Relaxed point defects in CdS (Fm-3m)

Each is one defect in a periodic cell, named by the atoms that it adds and removes. Nearby atoms may have rearranged, and its site needn't be the most stable one. Unless it was free, the lattice is the bulk crystal's, which may come from another functional.

One Cd vacancy (Cd31S32), relaxed in r2SCAN+rVV10:
63
Lattice="0 10.8573 0 -10.8573 0 0 0 0 10.8573" pbc="T T T"
S -8.002 0 0
Cd -5.429 0 0
S -2.856 0 0
Cd -8.175 2.682 0
Cd -2.682 2.682 0
S -5.429 2.76 0
S 0 2.856 0
S -8.097 5.429 0
Cd -5.429 5.429 0
S -2.76 5.429 0
Cd 0 5.429 0
S 0 8.002 0
S -5.429 8.097 0
Cd -8.175 8.175 0
Cd -2.682 8.175 0
Cd -8.175 0 2.682
Cd -2.682 0 2.682
S -8.138 2.719 2.719
Cd -5.429 2.711 2.711
S -2.719 2.719 2.719
Cd 0 2.682 2.682
Cd -8.147 5.429 2.711
S -5.429 5.429 2.733
Cd -2.711 5.429 2.711
S -8.138 8.138 2.719
Cd -5.429 8.147 2.711
S -2.719 8.138 2.719
Cd 0 8.175 2.682
S -5.429 0 2.76
S 0 5.429 2.76
S 0 0 2.856
S -8.097 0 5.429
Cd -5.429 0 5.429
S -2.76 0 5.429
Cd 0 0 5.429
Cd -8.147 2.711 5.429
S -5.429 2.733 5.429
Cd -2.711 2.711 5.429
S 0 2.76 5.429
S -8.125 5.429 5.429
Cd -5.429 5.429 5.429
S -2.733 5.429 5.429
Cd 0 5.429 5.429
Cd -8.147 8.147 5.429
S -5.429 8.125 5.429
Cd -2.711 8.147 5.429
S 0 8.097 5.429
S 0 0 8.002
S -5.429 0 8.097
S -8.138 2.719 8.138
Cd -5.429 2.711 8.147
S -2.719 2.719 8.138
Cd -8.147 5.429 8.147
S -5.429 5.429 8.125
Cd -2.711 5.429 8.147
S 0 5.429 8.097
S -8.138 8.138 8.138
Cd -5.429 8.147 8.147
S -2.719 8.138 8.138
Cd -8.175 0 8.175
Cd -2.682 0 8.175
Cd 0 2.682 8.175
Cd 0 8.175 8.175
